Relaxed structures from a DFT study of B substituting for Si at the Σ11 (113)[1-10] symmetric tilt grain boundary in fluorite CoSi2

They can include metastable forms and reference structures, such as a clean host or a free molecule. Learned potentials proposed many of the starting structures, and made any amorphous part.

A periodic cell (BCo60Si119), relaxed in r2SCAN with the first 26 atoms held:
180
Lattice="9.3966 6.233 0 -5.638 6.233 0 0 0 24.167" pbc="T T T"
Si -1.751 3.025 0.036
Si 1.753 2.995 0.038
Si 3.632 9.229 0.038
Si 0.128 9.258 0.036
Si -3.774 4.719 1.103
Si 3.744 4.719 1.103
Si 0.012 4.784 1.135
Si 1.891 11.017 1.135
Si -1.89 6.442 1.382
Si 5.627 6.442 1.382
Si 0.009 0.153 1.489
Si 1.889 6.386 1.489
Si 1.903 6.186 22.574
Si 3.783 12.419 22.574
Si -1.891 6.326 22.694
Si 5.626 6.326 22.694
Co -0.003 2.228 22.853
Co 1.876 8.461 22.853
Si -3.765 4.527 23.04
Si 3.752 4.527 23.04
Si -0.001 4.692 23.037
Si 1.878 10.925 23.037
Co -3.831 6.83 24.094
Co 3.687 6.83 24.094
Co 0.06 6.886 24.142
Co 7.578 6.886 24.142
Co -1.874 4.111 2.035
Co 5.644 4.111 2.036
Co 1.869 4.046 2.058
Co 3.748 10.279 2.058
Si 1.881 1.767 2.294
Si -0.003 8.033 2.291
Si 3.758 7.999 2.294
Si 7.512 8.033 2.29
Si -0.014 3.493 3.297
Si 3.767 3.492 3.283
Si 1.865 9.727 3.3
Si 5.645 9.724 3.282
Co -0.008 1.213 3.485
Co -1.877 7.442 3.459
Co 1.873 7.447 3.489
Co 5.638 7.442 3.458
Si -1.884 5.197 4.063
Si 1.873 5.192 4.056
Si 5.635 5.198 4.065
Si 3.75 11.424 4.056
Si -3.758 6.877 4.726
Si 3.759 6.881 4.737
Si -0.009 6.894 4.759
Si 7.505 6.891 4.752
Co -3.767 4.627 5.263
Co -0.008 4.636 5.273
Co 3.754 4.627 5.264
Co 1.873 10.87 5.277
Si -0.014 2.326 5.561
Si -1.877 8.552 5.559
Si 1.868 8.56 5.567
Si 5.632 8.552 5.558
Si 1.873 4.053 6.442
Si -1.891 4.06 6.452
Si 5.63 4.063 6.459
Si 3.751 10.288 6.453
Co 1.87 1.736 6.729
Co 3.747 7.979 6.744
Co -0.002 7.998 6.786
Co 7.506 7.991 6.773
Si -3.781 5.727 7.267
Si -0.001 5.739 7.27
Si 3.743 5.735 7.264
Si 7.517 5.732 7.281
Si -0.006 1.183 7.961
Si -1.894 7.419 7.96
Si 1.877 7.434 7.996
Si 5.622 7.428 7.972
Co -1.9 5.181 8.519
Co 1.871 5.176 8.523
Co 5.629 5.191 8.522
Co 3.747 11.395 8.545
Si -1.9 2.895 8.747
Si 1.884 2.856 8.676
Si 3.749 9.093 8.707
Si 0.007 9.134 8.77
Si -3.71 4.6 9.732
Si -0.081 4.622 9.691
Si 3.832 4.597 9.713
Si 1.785 10.843 9.742
Co 0.028 2.342 9.987
Co -1.913 8.51 10.008
Co 5.592 8.525 10.029
Co 1.914 8.573 10.067
Si -0.029 0.058 10.51
Si 1.844 6.283 10.514
Si -1.866 6.155 10.614
Si 5.652 6.155 10.627
Co 1.878 3.997 10.775
Si 7.521 7.967 10.949
Co 3.693 10.237 10.861
Si 1.872 1.552 10.95
Si 3.747 7.767 10.958
Si 0.004 7.958 10.965
Co 0.057 5.609 12.016
Co 7.607 5.776 11.997
Si 0.083 3.239 12.12
Si 3.651 3.205 12.116
Co -3.809 5.599 12.06
Co 3.703 5.574 12.052
Si 5.536 9.465 12.125
B 2.461 9.147 12.151
Si 1.876 1.468 13.22
Si 3.758 7.673 13.214
Si 0.029 7.759 13.171
Si 7.544 7.795 13.188
Si 5.674 6.024 13.428
Si -1.857 6.036 13.465
Si 3.754 12.333 13.549
Si 1.876 6.085 13.553
Co 0.022 2.199 14.148
Co -1.875 8.357 14.118
Co 1.914 8.45 14.061
Co 5.636 8.361 14.112
Si 1.896 10.692 14.176
Si -3.754 4.447 14.36
Si 3.775 4.437 14.352
Si 0.005 4.479 14.366
Si 0.027 8.986 15.325
Si -1.884 2.748 15.364
Si 1.905 2.752 15.372
Si 3.772 8.979 15.359
Co -1.881 5.029 15.535
Co 5.658 5.028 15.502
Co 3.75 11.25 15.533
Co 1.897 5.032 15.552
Si 0.004 1.04 16.127
Si -1.873 7.273 16.136
Si 1.892 7.296 16.086
Si 5.65 7.27 16.129
Si -3.758 5.577 16.813
Si 0.007 5.596 16.794
Si 3.782 5.578 16.806
Si 7.516 5.584 16.773
Co 1.886 1.6 17.341
Co 0.015 7.848 17.315
Co 3.768 7.832 17.33
Co 7.522 7.84 17.337
Si -1.88 3.918 17.63
Si 1.891 3.913 17.629
Si 5.644 3.922 17.608
Si 3.765 10.144 17.619
Si 0.006 2.186 18.512
Si -1.865 8.411 18.514
Si 1.889 8.418 18.502
Si 5.642 8.41 18.52
Co -3.757 4.477 18.84
Co 0.007 4.498 18.801
Co 3.769 4.479 18.835
Co 1.885 10.732 18.797
Si -3.762 6.734 19.335
Si 0.013 6.744 19.319
Si 3.754 6.736 19.328
Si 7.527 6.739 19.331
Si 5.65 5.049 20.03
Si -1.87 5.05 20.031
Si 1.883 5.051 20.027
Si 3.756 11.283 20.029
Co 0.003 1.068 20.59
Co -1.872 7.289 20.584
Co 1.881 7.302 20.587
Co 5.641 7.287 20.587
Si 3.768 3.348 20.817
Si -0.005 3.386 20.755
Si 1.874 9.619 20.751
Si 5.644 9.58 20.82
Si 1.954 1.624 21.761
Si -0.077 7.879 21.779
Si 3.831 7.856 21.762
Si 7.439 7.878 21.779
Co 1.851 3.909 22.077
Co -1.854 3.96 22.093
Co 5.664 3.96 22.093
Co 3.729 10.142 22.079

A periodic cell (BCo60Si119), relaxed in r2SCAN with the first 26 atoms held:
180
Lattice="9.3966 6.233 0 -5.638 6.233 0 0 0 24.167" pbc="T T T"
Si -1.751 3.025 0.036
Si 1.753 2.995 0.038
Si 3.632 9.229 0.038
Si 0.128 9.258 0.036
Si -3.774 4.719 1.103
Si 3.744 4.719 1.103
Si 0.012 4.784 1.135
Si 1.891 11.017 1.135
Si -1.89 6.442 1.382
Si 5.627 6.442 1.382
Si 0.009 0.153 1.489
Si 1.889 6.386 1.489
Si 1.903 6.186 22.574
Si 3.783 12.419 22.574
Si -1.891 6.326 22.694
Si 5.626 6.326 22.694
Co -0.003 2.228 22.853
Co 1.876 8.461 22.853
Si -3.765 4.527 23.04
Si 3.752 4.527 23.04
Si -0.001 4.692 23.037
Si 1.878 10.925 23.037
Co -3.831 6.83 24.094
Co 3.687 6.83 24.094
Co 0.06 6.886 24.142
Co 7.578 6.886 24.142
Co -1.872 4.109 2.034
Co 5.644 4.11 2.036
Co 1.87 4.046 2.058
Co 3.748 10.278 2.058
Si 1.882 1.766 2.293
Si -0.001 8.033 2.291
Si 3.762 7.999 2.295
Si 7.516 8.032 2.291
Si -0.012 3.492 3.298
Si 3.768 3.491 3.283
Si 1.867 9.726 3.3
Si 5.648 9.722 3.281
Co -0.003 1.212 3.488
Co -1.875 7.441 3.458
Co 1.875 7.446 3.489
Co 5.643 7.439 3.459
Si -1.876 5.196 4.062
Si 1.877 5.189 4.058
Si 5.639 5.196 4.065
Si 3.757 11.422 4.056
Si -3.753 6.877 4.732
Si 3.763 6.878 4.732
Si -0.007 6.891 4.758
Si 7.513 6.891 4.757
Co -3.757 4.623 5.26
Co -0.001 4.635 5.274
Co 3.758 4.627 5.264
Co 1.878 10.868 5.278
Si -0.003 2.326 5.564
Si -1.875 8.552 5.556
Si 1.87 8.559 5.567
Si 5.646 8.55 5.558
Si 3.761 10.289 6.446
Si 1.878 4.048 6.454
Si -1.881 4.059 6.456
Si 5.634 4.06 6.457
Co 1.881 1.74 6.736
Co 3.757 7.974 6.738
Co -0.009 7.993 6.784
Co 7.521 7.994 6.783
Si -3.76 5.73 7.255
Si 0.008 5.734 7.273
Si 3.746 5.729 7.266
Si 7.53 5.735 7.278
Si 0.013 1.19 7.973
Si -1.894 7.421 7.979
Si 1.88 7.418 7.966
Si 5.633 7.42 7.965
Co -1.88 5.187 8.519
Co 1.875 5.164 8.53
Co 5.63 5.18 8.524
Co 3.777 11.415 8.527
Si 1.883 2.826 8.713
Si 3.767 9.093 8.689
Si -1.855 2.896 8.762
Si -0.035 9.126 8.762
Si -3.668 4.592 9.714
Si -0.094 4.639 9.735
Si 3.832 4.587 9.721
Si 1.818 10.876 9.701
Co 0.087 2.33 10.028
Co 5.627 8.513 10.017
Co 1.892 8.572 10.002
Co -1.981 8.497 10.05
Si 0.124 0.113 10.514
Si 1.85 6.286 10.507
Si -1.972 6.225 10.61
Si 5.654 6.154 10.621
Co 1.877 3.994 10.786
Co 3.76 10.257 10.771
Si -0.029 7.938 10.947
Si 7.559 7.922 10.942
B 1.864 1.642 10.952
Si 3.756 7.796 10.951
Co -3.82 5.577 12.043
Co 0.062 5.651 12.009
Co 7.605 5.656 12.013
Si 3.629 3.217 12.11
Si 0.11 3.252 12.111
Co 3.7 5.595 12.053
Si 2.002 9.487 12.118
Si 5.527 9.452 12.113
Si 1.866 1.521 13.004
Si 3.746 7.699 13.215
Si 0.008 7.76 13.179
Si 7.537 7.76 13.177
Si -1.896 6.055 13.444
Si 5.654 6.038 13.453
Si 1.866 6.093 13.559
Si 3.778 12.348 13.56
Co 0.03 2.199 14.103
Co -1.909 8.366 14.081
Co 1.883 8.435 14.132
Co 5.637 8.37 14.108
Si -3.758 4.453 14.35
Si -0.01 4.486 14.346
Si 3.759 4.445 14.353
Si 1.884 10.723 14.354
Si 1.89 2.734 15.338
Si -1.875 2.757 15.342
Si -0.024 8.986 15.344
Si 3.772 8.989 15.365
Co -1.887 5.039 15.517
Co 5.633 5.034 15.523
Co 1.88 5.026 15.551
Co 3.766 11.268 15.552
Si 0.009 1.057 16.104
Si -1.888 7.282 16.111
Si 1.879 7.283 16.122
Si 5.638 7.279 16.13
Si -3.751 5.586 16.817
Si -0.008 5.596 16.79
Si 3.763 5.583 16.816
Si 7.514 5.599 16.793
Co 1.882 1.607 17.335
Co -0.007 7.847 17.322
Co 3.76 7.84 17.338
Co 7.522 7.851 17.321
Si -1.885 3.926 17.617
Si 1.883 3.912 17.618
Si 5.632 3.923 17.62
Si 3.764 10.15 17.627
Si 0.002 2.188 18.505
Si -1.879 8.415 18.517
Si 1.876 8.42 18.506
Si 5.644 8.414 18.517
Co -3.756 4.481 18.841
Co 0 4.499 18.798
Co 3.759 4.48 18.84
Co 1.88 10.732 18.799
Si -3.766 6.739 19.33
Si 0.006 6.743 19.323
Si 3.75 6.738 19.331
Si 7.526 6.744 19.322
Si -1.872 5.051 20.033
Si 1.874 5.051 20.027
Si 5.644 5.051 20.032
Si 3.754 11.285 20.03
Co 0 1.07 20.587
Co -1.877 7.289 20.586
Co 1.878 7.302 20.587
Co 5.642 7.289 20.585
Si 3.764 3.348 20.819
Si -0.007 3.387 20.753
Si 1.872 9.62 20.753
Si 5.644 9.581 20.819
Si 1.951 1.624 21.761
Si -0.08 7.879 21.779
Si 3.83 7.857 21.76
Si 7.438 7.879 21.779
Co 1.849 3.909 22.078
Co -1.854 3.96 22.093
Co 5.663 3.961 22.093
Co 3.729 10.142 22.078

A periodic cell (BCo60Si119), relaxed in r2SCAN with the first 26 atoms held:
180
Lattice="9.3966 6.233 0 -5.638 6.233 0 0 0 24.167" pbc="T T T"
Si -1.751 3.025 0.036
Si 1.753 2.995 0.038
Si 3.632 9.229 0.038
Si 0.128 9.258 0.036
Si -3.774 4.719 1.103
Si 3.744 4.719 1.103
Si 0.012 4.784 1.135
Si 1.891 11.017 1.135
Si -1.89 6.442 1.382
Si 5.627 6.442 1.382
Si 0.009 0.153 1.489
Si 1.889 6.386 1.489
Si 1.903 6.186 22.574
Si 3.783 12.419 22.574
Si -1.891 6.326 22.694
Si 5.626 6.326 22.694
Co -0.003 2.228 22.853
Co 1.876 8.461 22.853
Si -3.765 4.527 23.04
Si 3.752 4.527 23.04
Si -0.001 4.692 23.037
Si 1.878 10.925 23.037
Co -3.831 6.83 24.094
Co 3.687 6.83 24.094
Co 0.06 6.886 24.142
Co 7.578 6.886 24.142
Co -1.873 4.111 2.035
Co 5.645 4.111 2.036
Co 1.87 4.046 2.058
Co 3.749 10.279 2.058
Si 1.883 1.767 2.293
Si -0.001 8.033 2.291
Si 3.762 8 2.296
Si 7.517 8.033 2.291
Si -0.012 3.494 3.3
Si 3.768 3.492 3.283
Si 1.867 9.728 3.3
Si 5.648 9.725 3.284
Co -0.002 1.214 3.489
Co -1.874 7.442 3.458
Co 1.875 7.447 3.489
Co 5.645 7.442 3.46
Si -1.876 5.198 4.063
Si 1.877 5.191 4.058
Si 5.641 5.198 4.064
Si 3.759 11.424 4.057
Si -3.752 6.88 4.733
Si 3.764 6.88 4.731
Si -0.007 6.893 4.759
Si 7.514 6.894 4.759
Co -3.755 4.629 5.264
Co -0.002 4.637 5.277
Co 3.76 4.629 5.263
Co 1.879 10.87 5.277
Si -0.001 2.328 5.566
Si -1.875 8.554 5.558
Si 1.87 8.561 5.566
Si 5.65 8.554 5.559
Si 3.762 10.293 6.447
Si -1.881 4.064 6.462
Si 1.88 4.052 6.45
Si 5.635 4.063 6.457
Co 1.882 1.744 6.739
Co 3.76 7.979 6.734
Co -0.009 7.996 6.784
Co 7.526 7.997 6.786
Si -3.761 5.734 7.264
Si 0.006 5.738 7.274
Si 3.75 5.734 7.262
Si 7.532 5.739 7.276
Si 0.017 1.194 7.987
Si -1.893 7.427 7.992
Si 1.883 7.423 7.962
Si 5.634 7.425 7.965
Co -1.881 5.19 8.531
Co 1.878 5.171 8.523
Co 5.634 5.186 8.522
Co 3.772 11.413 8.533
Si 1.886 2.841 8.708
Si 3.77 9.092 8.686
Si -1.865 2.898 8.764
Si -0.022 9.13 8.76
Si -3.672 4.6 9.729
Si -0.081 4.627 9.722
Si 3.84 4.596 9.719
Si 1.814 10.865 9.698
Co 0.06 2.331 10.045
Co 5.623 8.514 10.019
Co 1.902 8.572 10
Co -1.935 8.515 10.06
Si 0.025 0.066 10.529
Si 1.852 6.297 10.502
Si -1.899 6.174 10.638
Si 5.656 6.154 10.625
Co 1.885 4.019 10.779
Co 3.762 10.235 10.774
Si 3.76 7.793 10.955
Si 7.535 7.938 10.963
Si 0 7.952 10.964
Si 1.881 1.597 11.221
Co 7.607 5.649 12.018
Co 0.069 5.66 12.007
Si 3.629 3.239 12.134
Si 0.136 3.266 12.136
Co -3.823 5.58 12.085
Co 3.701 5.607 12.057
Si 1.997 9.484 12.123
Si 5.532 9.451 12.12
Si 3.743 7.704 13.223
Si 7.556 7.75 13.194
Si -0.016 7.754 13.193
B 1.853 1.527 13.258
Si 5.654 6.041 13.458
Si -1.97 6.106 13.477
Si 1.861 6.102 13.567
Si -5.541 6.172 13.584
Co 0.056 2.191 14.107
Co -1.948 8.348 14.078
Co 1.874 8.437 14.138
Co 5.641 8.363 14.114
Si -0.021 4.493 14.339
Si 1.895 10.739 14.344
Si -3.758 4.449 14.355
Si 3.749 4.436 14.36
Si 1.889 2.714 15.297
Si -1.862 2.755 15.339
Si -0.042 8.983 15.339
Si 3.77 8.992 15.366
Co -1.887 5.034 15.525
Co 1.875 5.018 15.548
Co 5.629 5.027 15.52
Co 3.768 11.27 15.556
Si 0.005 1.053 16.113
Si -1.889 7.275 16.116
Si 1.875 7.279 16.122
Si 5.636 7.274 16.132
Si -3.751 5.58 16.823
Si -0.008 5.591 16.792
Si 3.758 5.578 16.815
Si 7.511 5.593 16.79
Co 1.881 1.605 17.323
Co -0.009 7.844 17.319
Co 3.757 7.835 17.336
Co 7.519 7.846 17.321
Si -1.885 3.92 17.62
Si 1.882 3.906 17.61
Si 5.631 3.919 17.619
Si 3.763 10.146 17.629
Si 0.002 2.186 18.503
Si -1.882 8.413 18.514
Si 1.873 8.419 18.504
Si 5.641 8.412 18.517
Co -3.757 4.477 18.844
Co 0 4.496 18.8
Co 3.757 4.478 18.84
Co 1.878 10.73 18.799
Si -3.767 6.737 19.322
Si 0.005 6.741 19.321
Si 3.749 6.735 19.331
Si 7.526 6.742 19.322
Si -1.872 5.049 20.033
Si 1.873 5.049 20.026
Si 5.643 5.049 20.031
Si 3.753 11.283 20.03
Co 0.001 1.068 20.585
Co -1.879 7.288 20.583
Co 1.877 7.301 20.586
Co 5.641 7.287 20.584
Si 3.763 3.347 20.818
Si -0.007 3.385 20.753
Si 1.871 9.619 20.754
Si 5.644 9.579 20.821
Si 1.951 1.623 21.761
Si -0.08 7.878 21.777
Si 3.83 7.856 21.759
Si 7.439 7.878 21.777
Co 1.849 3.909 22.078
Co -1.854 3.959 22.094
Co 5.663 3.959 22.093
Co 3.729 10.141 22.079

A slab (BCo60Si119, net moment 1.2 μB), relaxed in r2SCAN with the first 26 atoms held:
180
Lattice="9.3966 6.233 0 -5.638 6.233 0 0 0 36.9" pbc="T T F"
Si 1.898 6.158 16.86
Si 3.777 12.391 16.86
Si -1.894 6.297 16.988
Si 5.623 6.297 16.988
Co -0.006 2.196 17.152
Co 1.874 8.429 17.152
Si -3.769 4.502 17.34
Si 3.748 4.502 17.34
Si -0.004 4.662 17.339
Si 1.875 10.895 17.339
Co -3.834 6.801 18.39
Co 3.683 6.801 18.39
Co 0.057 6.857 18.439
Co 7.574 6.857 18.439
Si -1.757 2.994 18.504
Si 1.75 2.966 18.503
Si 0.123 9.226 18.504
Si 3.63 9.199 18.503
Si -3.775 4.689 19.567
Si 3.742 4.689 19.567
Si 0.009 4.753 19.599
Si 1.889 10.986 19.599
Si -1.894 6.41 19.857
Si 5.624 6.41 19.857
Si 0.006 0.122 19.954
Si 1.886 6.355 19.954
Si -0.045 3.745 6.578
Si 1.848 10.099 6.775
Co 7.349 6.128 6.993
Co -0.146 6.175 7.005
Si -1.73 2.146 7.21
Si 1.592 1.958 7.291
Si 3.438 8.306 7.33
Si 0.209 8.433 7.308
Si -0.064 0.319 7.952
Si -2.128 6.034 7.963
Si 5.451 6.003 8.006
Si 1.88 6.619 7.984
Co -1.9 8.285 8.233
Co 5.582 8.26 8.215
Si -3.749 4.372 8.635
Si 3.801 4.377 8.67
Si 0.071 4.887 8.734
B 7.431 5.046 8.663
Co -0.089 2.671 8.784
Co 1.841 9.306 8.942
Si 2.017 2.825 9.597
Si 3.934 8.956 9.648
Si -2.125 2.659 9.655
Si -0.216 8.905 9.7
Co 3.701 11.232 9.727
Co 2.005 5.176 9.837
Co 5.757 4.877 9.945
Co -1.84 4.886 9.977
Si -1.917 7.185 10.35
Si -0.032 1.026 10.402
Si 5.635 7.168 10.355
Si 1.876 7.383 10.453
Si 7.571 5.544 11.096
Si -3.795 5.551 11.085
Si 0.052 5.576 11.158
Si 3.847 5.556 11.162
Co 1.876 1.615 11.542
Co -0.06 7.786 11.631
Co 3.801 7.834 11.593
Co 7.474 7.767 11.626
Si 1.913 3.927 11.918
Si 3.772 10.141 11.927
Si -1.892 3.83 12.011
Si 5.623 3.846 12.022
Si -0.011 2.141 12.799
Si -1.912 8.396 12.83
Si 1.876 8.382 12.812
Si 5.638 8.399 12.844
Co 0.018 4.441 13.107
Co -3.771 4.479 13.136
Co 1.893 10.692 13.106
Co 3.754 4.462 13.171
Si -3.768 6.733 13.588
Si -0.002 6.696 13.634
Si 3.756 6.721 13.616
Si 7.521 6.701 13.64
Si -1.874 5.024 14.337
Si 1.874 5.023 14.349
Si 3.755 11.263 14.343
Si 5.648 5.028 14.353
Co 0.001 1.045 14.875
Co -1.885 7.263 14.879
Co 1.871 7.278 14.874
Co 5.638 7.271 14.888
Si 3.758 3.318 15.132
Si -0.006 3.352 15.062
Si 1.873 9.59 15.063
Si 5.638 9.565 15.12
Si 1.946 1.593 16.058
Si 3.825 7.829 16.061
Si -0.086 7.85 16.077
Si 7.438 7.853 16.077
Co -1.857 3.933 16.39
Co 1.846 3.877 16.387
Co 5.661 3.928 16.396
Co 3.725 10.113 16.381
Co 1.869 4.015 20.517
Co -1.877 4.078 20.498
Co 5.641 4.078 20.498
Co 3.749 10.248 20.517
Si 1.879 1.737 20.758
Si -0.006 7.999 20.758
Si 3.758 7.97 20.758
Si 7.512 7.999 20.758
Si -0.013 3.453 21.745
Si 3.764 3.459 21.744
Si 1.867 9.686 21.745
Si 5.644 9.692 21.744
Co -0.004 1.18 21.95
Co -1.881 7.415 21.93
Co 1.876 7.413 21.95
Co 5.636 7.415 21.93
Si -1.888 5.171 22.52
Si 1.877 5.164 22.509
Si 5.629 5.171 22.52
Si 3.756 11.396 22.509
Si -3.758 6.848 23.203
Si 3.76 6.849 23.203
Si -0.007 6.861 23.22
Si 7.511 6.861 23.22
Co -3.765 4.593 23.724
Co -0.001 4.602 23.704
Co 3.752 4.593 23.724
Co 1.878 10.835 23.703
Si -0.01 2.302 24.013
Si -1.891 8.521 24.029
Si 1.87 8.535 24.013
Si 5.626 8.521 24.029
Si -1.874 4.027 24.89
Si 1.869 4.009 24.886
Si 5.643 4.027 24.889
Si 3.748 10.242 24.886
Co 1.844 1.704 25.224
Co 3.723 7.937 25.224
Co 0.012 7.976 25.238
Co 7.529 7.976 25.238
Si -3.77 5.705 25.711
Si 0.033 5.728 25.675
Si 3.747 5.705 25.711
Si 7.55 5.728 25.675
Si -1.886 7.407 26.417
Si 5.631 7.407 26.417
Si -0.024 1.167 26.505
Si 1.855 7.4 26.505
Co 1.842 5.125 26.946
Co -1.815 5.177 26.904
Co 5.702 5.176 26.904
Co 3.721 11.358 26.946
Si 1.808 2.824 27.175
Si -1.876 2.875 27.232
Si 0.004 9.108 27.232
Si 3.687 9.057 27.175
Si -3.681 4.612 28.012
Si 3.836 4.612 28.012
Si -0.068 4.551 28.167
Si 1.812 10.784 28.167
Co -1.944 8.599 28.337
Co 5.573 8.599 28.337
Co -0.043 2.299 28.575
Co 1.837 8.532 28.575
Si 0.01 0.06 28.933
Si -1.862 6.331 28.938
Si 1.89 6.293 28.933
Si 5.655 6.331 28.938
Co 1.912 3.967 29.229
Co 3.792 10.2 29.229
Si 1.911 1.694 29.65
Si 3.79 7.928 29.65
Si -0.124 8.047 29.569
Si 7.393 8.047 29.569
Co -3.762 5.687 29.964
Co 3.756 5.687 29.964
Si 3.922 3.505 30.415
Si 5.802 9.738 30.415

A slab (BCo60Si119, net moment 1.3 μB), relaxed in r2SCAN with the first 26 atoms held:
180
Lattice="9.3966 6.233 0 -5.638 6.233 0 0 0 36.9" pbc="T T F"
Si 1.898 6.158 16.86
Si 3.777 12.391 16.86
Si -1.894 6.297 16.988
Si 5.623 6.297 16.988
Co -0.006 2.196 17.152
Co 1.874 8.429 17.152
Si -3.769 4.502 17.34
Si 3.748 4.502 17.34
Si -0.004 4.662 17.339
Si 1.875 10.895 17.339
Co -3.834 6.801 18.39
Co 3.683 6.801 18.39
Co 0.057 6.857 18.439
Co 7.574 6.857 18.439
Si -1.757 2.994 18.504
Si 1.75 2.966 18.503
Si 0.123 9.226 18.504
Si 3.63 9.199 18.503
Si -3.775 4.689 19.567
Si 3.742 4.689 19.567
Si 0.009 4.753 19.599
Si 1.889 10.986 19.599
Si -1.894 6.41 19.857
Si 5.624 6.41 19.857
Si 0.006 0.122 19.954
Si 1.886 6.355 19.954
Si -0.046 3.308 6.503
Si 1.834 9.541 6.502
Co 0.043 5.592 6.836
Co 7.56 5.592 6.836
Si 0.108 7.9 7.226
Si 7.625 7.9 7.226
Si 1.733 1.738 7.258
Si 3.613 7.971 7.258
Si -1.783 6.137 7.972
Si 5.734 6.137 7.972
Si -5.604 6.228 7.971
Si 1.913 6.227 7.971
Co -1.922 8.365 8.243
Co 5.595 8.365 8.243
Co -0.018 2.237 8.615
Co 1.861 8.47 8.615
Si -3.781 4.382 8.699
Si 3.736 4.382 8.698
Si 0.026 4.478 8.771
Si 1.906 10.71 8.771
Si -1.976 2.722 9.588
Si 1.93 2.734 9.623
Si -0.096 8.955 9.588
Si 3.81 8.967 9.623
Co -1.923 5.003 9.905
Co 1.917 5.003 9.946
Co 5.594 5.003 9.905
Co 3.797 11.236 9.946
Si -1.897 7.275 10.334
Si 5.621 7.275 10.334
Si -0.006 0.995 10.456
Si 1.873 7.228 10.457
Si -0.017 5.571 11.12
Si 7.501 5.571 11.12
Si -3.75 5.572 11.176
Si 3.768 5.572 11.176
Co 1.9 1.593 11.616
Co -0.039 7.818 11.598
Co 3.779 7.826 11.616
Co 7.478 7.818 11.598
Si -1.896 3.873 11.955
Si 1.89 3.88 11.966
Si 5.622 3.873 11.956
Si 3.769 10.113 11.966
Si -0.014 2.16 12.794
Si -1.883 8.397 12.834
Si 1.866 8.393 12.794
Si 5.634 8.397 12.834
Co -0.008 4.466 13.11
Co 1.872 10.699 13.11
Co -3.758 4.452 13.177
Co 3.759 4.452 13.177
Si -3.767 6.714 13.621
Si 0 6.715 13.613
Si 3.75 6.714 13.621
Si 7.517 6.715 13.613
Si -1.875 5.024 14.346
Si 1.865 5.026 14.338
Si 5.642 5.024 14.346
Si 3.744 11.259 14.338
Co -0.007 1.047 14.874
Co -1.88 7.261 14.885
Co 1.873 7.281 14.875
Co 5.637 7.261 14.884
Si 3.762 3.315 15.136
Si -0.011 3.357 15.059
Si 5.642 9.547 15.136
Si 1.868 9.59 15.059
Si 1.945 1.595 16.056
Si 3.825 7.828 16.057
Si -0.082 7.85 16.076
Si 7.436 7.85 16.075
Co -1.856 3.929 16.399
Co 1.845 3.88 16.381
Co 5.661 3.929 16.4
Co 3.724 10.113 16.381
Co 1.869 4.013 20.516
Co -1.878 4.075 20.49
Co 5.642 4.082 20.501
Co 3.747 10.252 20.525
Si 1.872 1.736 20.758
Si -0.003 8.004 20.757
Si 3.767 7.973 20.762
Si 7.515 7.998 20.757
Si -0.017 3.438 21.73
Si 3.765 3.465 21.744
Si 5.644 9.688 21.744
Si 1.865 9.706 21.766
Co -1.888 7.418 21.924
Co 1.886 7.421 21.946
Co 5.65 7.413 21.939
Co -0.007 1.171 21.956
Si -1.902 5.175 22.502
Si 1.873 5.168 22.5
Si 5.635 5.171 22.524
Si 3.746 11.389 22.529
Si -3.759 6.847 23.208
Si -0.005 6.869 23.198
Si 3.769 6.853 23.197
Si 7.515 6.862 23.247
Co -3.758 4.586 23.723
Co -0.032 4.593 23.667
Co 3.756 4.603 23.727
Co 1.859 10.844 23.761
Si -0.016 2.292 24.023
Si -1.88 8.527 24.01
Si 1.907 8.532 24.006
Si 5.654 8.518 24.042
Si 1.838 4.006 24.824
Si -1.875 4.025 24.906
Si 5.619 4.064 24.938
Si 3.76 10.23 24.886
Co 1.868 1.709 25.227
Co 3.77 7.92 25.234
Co 0.035 8.015 25.201
Co 7.532 7.951 25.296
Si -0.009 5.778 25.584
Si -3.751 5.711 25.697
Si 3.723 5.683 25.724
Si 7.449 5.686 25.775
Si 1.881 7.406 26.434
Si -1.85 7.499 26.44
Si 0.015 1.169 26.512
Si 5.64 7.378 26.47
Co 1.758 5.151 26.817
Co -1.777 5.241 26.939
Co 3.716 11.355 26.916
Si 1.876 2.874 27.134
Co 5.466 5.083 27.156
Si 0.171 9.054 27.196
Si 3.78 9.06 27.178
Si -1.784 2.908 27.255
B 3.495 4.721 27.67
Si -3.672 4.67 27.985
Si -0.039 4.536 28.128
Co 3.876 2.788 28.242
Si 1.86 10.774 28.163
Co 5.693 8.649 28.376
Co 0.122 2.27 28.633
Co 1.928 8.487 28.558
Si 2.057 6.289 28.797
Si 9.327 6.265 28.884
Si -1.789 6.526 28.869
Si 5.98 6.435 29.013
Co 1.937 4.082 29.072
Co 3.863 10.171 29.25
Co 4.067 5.431 29.401
Si 3.889 7.78 29.525
Si -0.088 8.075 29.575
Si 7.532 8.216 29.643
Si 2.164 1.923 29.788
Co -3.759 5.903 29.85
Si 5.92 9.977 30.374
Si 3.898 3.472 30.514
